Relaxed surfaces of Ta2Se4Cu (Pmn21)

Miller indices refer to the conventional cell with roughly a = 3.5 Å, b = 6.0 Å, c = 13.6 Å. A slab's termination, or an adsorbate's site, needn't be the most stable one. Unless it was free, the lattice is the bulk crystal's, which may come from another functional.

A (001) slab (2 Cu, 8 Se and 4 Ta atoms), relaxed in r2SCAN with the first 7 atoms held:
14
Lattice="3.4992 0 0 0 6.0678 0 0 0 26.2412" pbc="T T F"
Ta 0 0.63 10.314
Ta 1.75 3.426 10.337
Se 1.75 5.558 11.899
Se 0 2.532 12.024
Cu 1.75 5.546 14.217
Se 1.75 3.454 15.378
Se 0 0.566 15.488
Cu 0 0.535 7.592
Se 0 2.631 8.586
Se 1.75 5.487 8.683
Ta 0 2.627 17.114
Ta 1.75 5.468 17.098
Se 0 0.52 18.696
Se 1.75 3.536 18.787

A (113) slab (10 Cu, 40 Se and 20 Ta atoms), relaxed in r2SCAN with the first 25 atoms held:
70
Lattice="7.0045 0 0 -1.7603 16.3062 0 0 0 27.4075" pbc="T T F"
Cu 0.452 11.521 11.614
Se 2.193 0.04 12.409
Se 5.702 0.141 12.482
Ta 3.837 6.066 12.733
Ta 0.54 6.019 12.845
Se 5.698 7.909 12.832
Se 2.189 8.015 12.898
Se 2.264 11.901 13.128
Se 5.64 12.033 13.13
Ta 3.842 13.953 13.17
Ta 0.546 13.868 13.256
Se 0.37 3.514 13.477
Se 3.999 3.565 13.599
Cu 2.182 1.968 13.697
Cu 5.709 9.83 14.13
Se -1.316 14.656 14.925
Se 2.194 14.757 14.998
Ta 2.089 4.375 15.25
Se 3.95 6.219 15.348
Ta 5.797 4.328 15.361
Se 0.44 6.324 15.414
Se 0.516 10.21 15.644
Se 3.892 10.343 15.646
Ta 2.094 12.263 15.686
Ta -1.203 12.177 15.772
Se 5.615 9.783 6.054
Se 0.402 2.051 6.718
Se 2.149 11.123 7.685
Ta 0.099 9.533 8.003
Se 2.161 15.507 7.958
Ta 4.23 9.536 8.12
Se -1.351 15.043 8.121
Se 0.536 7.095 8.347
Se 3.852 7.067 8.322
Ta 1.817 0.808 8.403
Ta 6.004 0.813 8.407
Cu 5.714 5.613 8.724
Cu 2.205 13.222 8.868
Se 3.919 1.833 9.715
Se 0.417 1.833 10.228
Ta 5.628 7.784 10.243
Ta 2.258 7.709 10.348
Se 0.438 9.595 10.486
Se 3.973 9.749 10.577
Se 3.938 13.605 10.606
Se 0.446 13.698 10.58
Ta -1.372 15.575 10.691
Ta 2.266 15.601 10.673
Se 2.109 5.215 10.929
Se 5.75 5.231 11.06
Cu 3.911 3.656 11.173
Se 5.689 1.752 15.824
Se 2.241 1.702 15.978
Cu 0.428 0.014 16.562
Cu 3.637 8.231 16.59
Cu 2.045 6.539 17.163
Se 3.965 13.136 17.429
Ta 0.396 2.559 17.547
Se 0.434 13.153 17.492
Ta 4.032 2.582 17.561
Se 5.735 4.434 18.029
Se 2.195 4.347 18.067
Ta 0.605 10.73 18.142
Ta 3.718 10.704 18.226
Cu 3.881 15.444 18.257
Se 2.164 8.559 18.426
Se 0.504 0.503 18.913
Se 4.042 0.742 19.047
Se 5.683 9.872 19.483
Se 2.165 11.537 19.977

A (113) slab (14 Cu, 56 Se and 28 Ta atoms), relaxed in r2SCAN with the first 25 atoms held:
98
Lattice="7.0045 0 0 -1.7603 16.3062 0 0 0 32.4398" pbc="T T F"
Cu 5.709 9.83 14.13
Se -1.316 14.656 14.925
Se 2.194 14.757 14.998
Ta 2.089 4.375 15.25
Se 3.95 6.219 15.348
Ta 5.797 4.328 15.361
Se 0.44 6.324 15.414
Se 0.516 10.21 15.644
Se 3.892 10.343 15.646
Ta 2.094 12.263 15.686
Ta -1.203 12.177 15.772
Se 5.627 1.823 15.993
Se 2.25 1.875 16.115
Cu 0.434 0.278 16.213
Cu 3.961 8.14 16.646
Se 3.941 12.965 17.441
Se 0.446 13.066 17.514
Ta 0.341 2.685 17.766
Ta 4.049 2.638 17.877
Se 2.202 4.528 17.864
Se 5.697 4.634 17.93
Se 5.772 8.52 18.16
Se 2.144 8.652 18.162
Ta 0.346 10.572 18.203
Ta 4.054 10.487 18.288
Se 5.634 9.854 6.132
Se 0.401 2.057 6.713
Se 2.161 11.147 7.731
Se 2.159 15.52 7.929
Ta 0.104 9.583 8.09
Se -1.353 15.049 8.121
Ta 4.248 9.588 8.193
Ta 1.815 0.814 8.397
Ta 6.004 0.818 8.403
Se 0.55 7.148 8.384
Se 3.857 7.124 8.367
Cu 5.722 5.672 8.722
Cu 2.204 13.254 8.861
Se 3.916 1.835 9.703
Se 0.417 1.83 10.231
Ta 5.647 7.807 10.3
Ta 2.253 7.736 10.411
Se 0.441 9.647 10.575
Se 3.934 13.603 10.597
Se 0.435 13.7 10.564
Ta 2.249 15.592 10.644
Se 3.977 9.765 10.652
Ta -1.374 15.574 10.695
Se 2.117 5.224 10.9
Se 5.755 5.233 11.044
Cu 3.912 3.659 11.152
Cu 0.45 11.609 11.712
Se 2.221 0.028 12.419
Se 5.65 0.122 12.448
Ta 3.843 6.059 12.715
Ta 0.544 6.037 12.804
Se 5.698 7.879 12.898
Se 2.203 8.006 12.965
Se 2.285 11.908 13.149
Se 5.616 12.041 13.141
Ta 3.835 13.967 13.163
Ta 0.542 13.875 13.252
Se 0.375 3.531 13.472
Se 3.996 3.566 13.58
Cu 2.179 1.97 13.694
Se 3.88 0.16 18.51
Se 0.492 0.191 18.605
Cu 3.932 14.94 18.597
Cu 2.259 6.464 19.141
Se 2.197 11.29 19.946
Se 5.704 11.368 20.025
Ta 5.628 0.914 20.328
Ta 2.248 0.889 20.389
Se 0.468 2.844 20.413
Se 3.883 2.889 20.466
Se 4.015 6.824 20.746
Se 0.45 6.96 20.705
Ta 2.288 8.835 20.768
Ta 5.637 8.868 20.761
Se 0.413 14.617 20.832
Se 3.976 14.58 20.937
Cu 2.177 12.919 21.601
Cu 0.149 4.851 21.652
Cu 5.552 3.127 22.159
Se 0.487 9.751 22.478
Se 3.936 9.772 22.522
Ta 2.146 15.451 22.537
Ta -1.265 15.449 22.554
Se 5.692 0.921 23.105
Se 2.212 0.978 23.062
Ta 4.17 7.366 23.232
Ta 0.188 7.316 23.286
Cu 0.389 12.046 23.301
Se 5.673 5.151 23.466
Se 2.249 13.421 23.943
Se -1.246 13.61 24.049
Se 2.193 6.51 24.515
Se 5.69 8.202 25.062

A (012) slab (6 Cu, 24 Se and 12 Ta atoms), relaxed in r2SCAN with the first 14 atoms held:
42
Lattice="3.4992 0 0 0 18.1788 0 0 0 27.5155" pbc="T T F"
Ta 0 1.952 11.968
Se 1.75 0.011 12.178
Se 0 4.545 12.307
Se 0 9.781 12.937
Se 1.75 14.195 12.933
Ta 0 12.367 13.481
Cu 1.75 16.455 13.716
Ta 1.75 3.801 14.065
Se 0 1.949 14.526
Se 1.75 6.39 14.532
Cu 0 8.063 14.494
Se 1.75 11.708 15.273
Se 0 16.235 15.375
Ta 1.75 14.251 15.548
Se 1.75 14.019 7.591
Se 0 0.094 7.682
Ta 0 15.819 8.06
Se 0 5.83 8.344
Se 1.75 9.69 8.379
Cu 1.75 12.087 9.009
Ta 0 8.013 9.324
Ta 1.75 17.845 9.61
Cu 0 4.059 9.903
Se 1.75 2.317 9.956
Se 0 16.018 10.44
Se 0 12.108 10.765
Se 1.75 7.552 11.106
Ta 1.75 10.152 11.067
Ta 0 6.096 16.5
Se 0 8.794 16.694
Se 1.75 4.14 16.761
Se 1.75 0.093 17.22
Se 0 13.751 17.473
Ta 0 16.392 17.961
Cu 1.75 2.401 18.327
Ta 1.75 8.069 18.379
Cu 0 11.67 18.651
Se 0 6.347 19.147
Se 1.75 10.311 19.49
Ta 1.75 0.066 19.651
Se 1.75 15.773 19.844
Se 0 1.892 20.191

A (110) slab (8 Cu, 32 Se and 16 Ta atoms), relaxed in r2SCAN:
56
Lattice="7.0045 0 0 0 13.5349 0 0 0 25.1174" pbc="T T F"
Se 0.441 1.845 6.527
Se 2.182 8.45 7.41
Se 5.695 8.648 7.369
Se 5.74 11.733 7.421
Se 2.201 11.851 7.504
Cu 5.903 0.495 7.693
Ta 1.779 3.263 8.121
Ta 5.969 3.257 8.077
Se 3.907 4.902 8.341
Se 3.902 1.667 8.418
Cu 4.008 7.27 8.423
Ta 3.844 10.113 8.396
Se 0.396 5.297 8.5
Ta 0.579 10.217 8.487
Cu 3.964 0.459 10.484
Ta 0.39 3.463 10.541
Se 0.371 8.481 10.47
Se 4.025 8.559 10.544
Se 3.972 11.68 10.543
Se 0.429 11.772 10.538
Ta 4.001 3.368 10.585
Se 5.78 1.647 11.502
Se 2.119 1.707 11.457
Se 5.653 5.123 11.533
Cu 2.18 7.33 11.537
Se 2.218 5.017 11.584
Ta 2.123 10.115 11.56
Ta 5.786 10.144 11.707
Ta 5.613 3.376 13.411
Se 2.177 11.784 13.534
Cu 2.214 0.562 13.581
Ta 2.272 3.348 13.558
Se 5.619 8.415 13.615
Se 5.746 11.89 13.585
Se 2.276 8.475 13.66
Ta 0.394 10.136 14.532
Se 4.024 1.714 14.647
Se 0.37 1.792 14.574
Se 0.422 4.913 14.574
Se 3.965 5.004 14.579
Cu 0.431 7.227 14.634
Ta 4.005 10.23 14.576
Ta 3.816 3.449 16.631
Se 3.998 12.064 16.617
Cu 0.387 0.502 16.694
Ta 0.55 3.346 16.722
Se 0.493 8.435 16.7
Se 0.488 11.67 16.777
Ta 2.616 10.03 16.996
Ta 5.43 10.024 17.041
Cu 5.497 7.262 17.425
Se 2.194 5.083 17.613
Se 2.212 1.683 17.707
Se 5.704 1.88 17.748
Se 5.659 4.966 17.696
Se 3.954 8.612 18.59

A (111) slab (8 Cu, 32 Se and 16 Ta atoms), relaxed in r2SCAN with the first 20 atoms held:
56
Lattice="7.0045 0 0 1.7481 13.8702 0 0 0 26.9171" pbc="T T F"
Se 3.892 0.816 11.634
Se 0.516 0.692 11.681
Se 2.118 7.535 12.091
Se 5.747 7.627 12.186
Se 3.941 3.911 12.356
Se 7.45 4.031 12.388
Cu 3.93 6.174 12.857
Se 5.698 10.735 12.853
Se 2.189 10.857 12.876
Ta 3.837 8.981 13.43
Cu 5.709 12.996 13.366
Ta 7.545 8.978 13.551
Ta 0.346 1.957 13.934
Ta 4.054 1.908 14.044
Se 5.772 0.029 14.639
Se 2.144 0.153 14.592
Se 7.375 6.872 15.049
Se 3.999 6.965 15.144
Se 2.193 3.248 15.314
Se 5.702 3.369 15.346
Se 2.155 1.365 7.105
Ta 0.729 2.817 8.619
Ta 3.561 2.812 8.64
Se 5.657 1.247 8.676
Se 3.921 8.27 9.084
Se 5.66 4.455 9.154
Se 7.433 8.358 9.166
Se 2.144 4.78 9.3
Cu 2.149 0.319 9.436
Cu 5.696 6.79 9.806
Se 7.447 11.357 9.781
Se 3.918 11.571 9.784
Ta 5.578 9.64 10.435
Cu 7.446 13.536 10.487
Ta 2.296 9.687 10.562
Ta 2.13 2.625 11.027
Ta 5.772 2.55 11.075
Cu 2.18 5.5 15.78
Se 3.925 10.141 15.781
Se 7.48 10.215 15.823
Ta 2.128 8.327 16.398
Cu 3.867 12.384 16.412
Ta 5.754 8.377 16.474
Ta 5.574 1.333 16.947
Ta 2.298 1.242 17.04
Se 5.706 13.271 17.653
Se 2.185 13.452 17.733
Se 2.262 6.126 18.077
Se 3.958 2.697 18.313
Se 0.407 2.58 18.359
Cu 7.26 4.872 18.606
Ta 4.356 7.64 18.778
Ta 7.252 7.63 18.811
Se 5.767 9.7 18.828
Se 2.275 9.297 18.894
Se 5.742 5.952 20.039

A (113) slab (10 Cu, 40 Se and 20 Ta atoms), relaxed in r2SCAN with the first 26 atoms held:
70
Lattice="7.0045 0 0 -1.7603 16.3062 0 0 0 27.5535" pbc="T T F"
Cu 5.709 9.83 11.687
Se -1.316 14.656 12.482
Se 2.194 14.757 12.555
Ta 2.089 4.375 12.806
Ta 5.797 4.328 12.918
Se 3.95 6.219 12.905
Se 0.44 6.324 12.971
Se 0.516 10.21 13.201
Se 3.892 10.343 13.203
Ta 2.094 12.263 13.243
Ta -1.203 12.177 13.329
Se 5.627 1.823 13.55
Se 2.25 1.875 13.672
Cu 0.434 0.278 13.77
Cu 3.961 8.14 14.203
Se 3.941 12.965 14.998
Se 0.446 13.066 15.071
Ta 0.341 2.685 15.323
Ta 4.049 2.638 15.434
Se 2.202 4.528 15.421
Se 5.697 4.634 15.487
Se 5.772 8.52 15.717
Se 2.144 8.652 15.719
Ta 4.054 10.487 15.845
Ta 0.346 10.572 15.759
Se 3.879 0.133 16.066
Se 3.928 8.332 6.586
Se 4.126 1.51 7.284
Se 0.448 9.538 7.778
Se 3.795 13.687 7.982
Se 0.399 13.93 8.045
Ta 5.761 7.677 8.132
Ta 2.134 7.667 8.217
Se 2.151 5.184 8.44
Se 5.769 5.225 8.484
Ta 2.328 15.734 8.529
Cu 3.999 3.487 8.621
Ta -1.635 15.43 8.77
Cu 0.475 11.643 8.947
Se 2.132 0.151 10.054
Ta 3.891 6.018 10.29
Se 5.605 0.28 10.357
Ta 0.517 6.009 10.354
Se 5.67 7.884 10.565
Se 2.247 8.024 10.622
Se 2.223 11.952 10.638
Se 5.676 12.008 10.621
Ta 3.896 13.955 10.718
Ta 0.488 13.924 10.763
Se 0.354 3.521 11.021
Se 4.017 3.552 11.116
Cu 2.173 2.046 11.314
Se 0.472 0.062 16.093
Cu 3.885 14.667 16.634
Cu 2.199 6.472 16.757
Cu 0.228 5.14 17.343
Se 2.167 11.357 17.552
Se 5.729 11.362 17.602
Ta 5.658 0.944 17.677
Ta 2.211 0.992 17.726
Se 0.404 2.805 18.114
Se 3.967 2.819 18.128
Se 4.054 6.726 18.175
Ta 5.424 8.889 18.216
Ta 2.583 8.825 18.27
Cu 2.133 13.737 18.366
Se 0.492 7.218 18.677
Se 3.977 15.142 18.991
Se 0.533 15.408 19.152
Se 3.998 9.72 20.139

A (113) slab (14 Cu, 56 Se and 28 Ta atoms), relaxed in r2SCAN with the first 26 atoms held:
98
Lattice="7.0045 0 0 -1.7603 16.3062 0 0 0 32.5857" pbc="T T F"
Cu 3.961 8.14 14.203
Se 3.941 12.965 14.998
Se 0.446 13.066 15.071
Ta 0.341 2.685 15.323
Ta 4.049 2.638 15.434
Se 2.202 4.528 15.421
Se 5.697 4.634 15.487
Se 5.772 8.52 15.717
Se 2.144 8.652 15.719
Ta 4.054 10.487 15.845
Ta 0.346 10.572 15.759
Se 3.879 0.133 16.066
Se 0.502 0.184 16.188
Cu 3.93 14.893 16.286
Cu 2.213 6.449 16.719
Se 2.193 11.275 17.514
Se 5.702 11.376 17.587
Ta 5.597 0.994 17.839
Se 0.454 2.838 17.937
Ta 2.301 0.947 17.95
Se 3.949 2.943 18.003
Se 4.024 6.829 18.233
Se 0.396 6.962 18.235
Ta 5.602 8.882 18.275
Ta 2.306 8.796 18.361
Se 0.37 14.748 18.582
Se 3.937 8.416 6.637
Se 4.158 1.528 7.299
Se 0.453 9.555 7.798
Se 3.794 13.709 7.997
Se 0.395 13.97 8.047
Ta 5.746 7.718 8.191
Ta 2.157 7.707 8.261
Se 2.169 5.224 8.452
Se 5.773 5.264 8.488
Cu 4.019 3.51 8.624
Ta 2.339 15.757 8.552
Ta -1.646 15.458 8.792
Cu 0.476 11.68 8.924
Se 2.128 0.164 10.07
Ta 3.91 6.048 10.311
Se 5.603 0.288 10.399
Ta 0.517 6.035 10.36
Se 5.68 7.935 10.623
Se 2.22 11.967 10.62
Se 5.67 12.027 10.597
Se 2.253 8.042 10.666
Ta 3.902 13.965 10.741
Ta 0.471 13.931 10.767
Se 0.364 3.533 10.996
Se 4.02 3.565 11.108
Cu 2.177 2.056 11.328
Cu 5.707 9.932 11.737
Se -1.299 14.64 12.54
Se 2.166 14.744 12.553
Ta 2.088 4.377 12.799
Ta 5.806 4.341 12.892
Se 3.954 6.193 12.935
Se 0.452 6.319 12.969
Se 0.53 10.226 13.209
Se 3.872 10.35 13.2
Ta 2.101 12.282 13.218
Ta -1.217 12.184 13.317
Se 5.627 1.841 13.551
Se 2.25 1.877 13.691
Cu 0.423 0.286 13.784
Cu 2.193 13.241 18.685
Se 3.995 14.802 18.678
Cu 0.482 4.769 19.2
Se 0.449 9.541 20.065
Se 3.958 9.68 20.108
Ta 2.116 15.52 20.396
Se 5.696 1.124 20.486
Ta -1.253 15.504 20.467
Se 2.163 1.19 20.555
Se 2.33 5.116 20.679
Se 5.63 5.22 20.682
Ta 3.904 7.182 20.783
Ta 0.531 7.052 20.892
Se -1.327 12.928 20.915
Se 2.233 12.889 21.023
Cu 0.426 11.22 21.664
Cu 5.648 3.071 21.804
Cu 3.773 1.604 22.353
Se 2.25 7.914 22.625
Se 5.688 7.917 22.604
Ta 0.405 13.763 22.621
Ta 3.997 13.772 22.632
Se 0.582 3.286 23.121
Se -1.287 15.602 23.138
Se 2.184 15.571 23.149
Ta 1.955 5.428 23.189
Ta 6.113 5.38 23.257
Cu 5.705 10.268 23.384
Se 4.012 3.756 23.671
Se 0.522 11.71 24.004
Se 4.066 11.887 24.07
Se 0.528 6.24 25.131

A (010) slab (4 Cu, 16 Se and 8 Ta atoms), relaxed in r2SCAN:
28
Lattice="3.4992 0 0 0 13.5349 0 0 0 27.8204" pbc="T T F"
Ta 0 3.326 7.926
Se 1.75 5.176 8.223
Se 1.75 1.515 8.36
Se 1.75 11.746 10.175
Ta 1.75 3.388 10.279
Se 1.75 8.6 10.25
Cu 1.75 6.302 10.418
Cu 0 12.986 11.296
Se 0 1.784 11.447
Ta 0 10.157 11.387
Se 0 5.004 11.482
Se 0 8.48 13.333
Se 0 11.839 13.411
Ta 0 3.37 13.533
Ta 1.75 10.138 14.288
Se 1.75 5.072 14.409
Se 1.75 1.713 14.487
Se 1.75 11.772 16.338
Ta 1.75 3.389 16.433
Se 1.75 8.551 16.373
Cu 1.75 6.218 16.525
Cu 0 13.069 17.403
Ta 0 10.155 17.541
Se 0 1.832 17.57
Se 0 4.979 17.646
Se 0 8.282 19.46
Se 0 11.943 19.598
Ta 1.75 10.093 19.894
